Relaxed surfaces of ZrI2 (R-3m)

Miller indices refer to the conventional cell with roughly a = 3.8 Å, c = 44.7 Å. A slab's termination, or an adsorbate's site, needn't be the most stable one. Unless it was free, the lattice is the bulk crystal's, which may come from another functional.

A (0001) slab (4 I and 2 Zr atoms), relaxed in r2SCAN+rVV10:
6
Lattice="3.8009 0 0 -1.9004 3.2916 0 0 0 26.2834" pbc="T T F"
I 0 0 7.5
Zr 1.9 1.097 9.442
I 0 0 11.384
I 1.9 1.097 14.899
Zr 0 0 16.842
I 1.9 1.097 18.783

A (0001) slab (4 I and 2 Zr atoms), relaxed in r2SCAN+rVV10:
6
Lattice="3.8009 0 0 -1.9004 3.2916 0 0 0 26.3294" pbc="T T F"
I 0 0 7.5
Zr 0 2.194 9.443
I 0 0 11.384
I 1.9 1.097 14.945
Zr 0 2.194 16.887
I 1.9 1.097 18.829
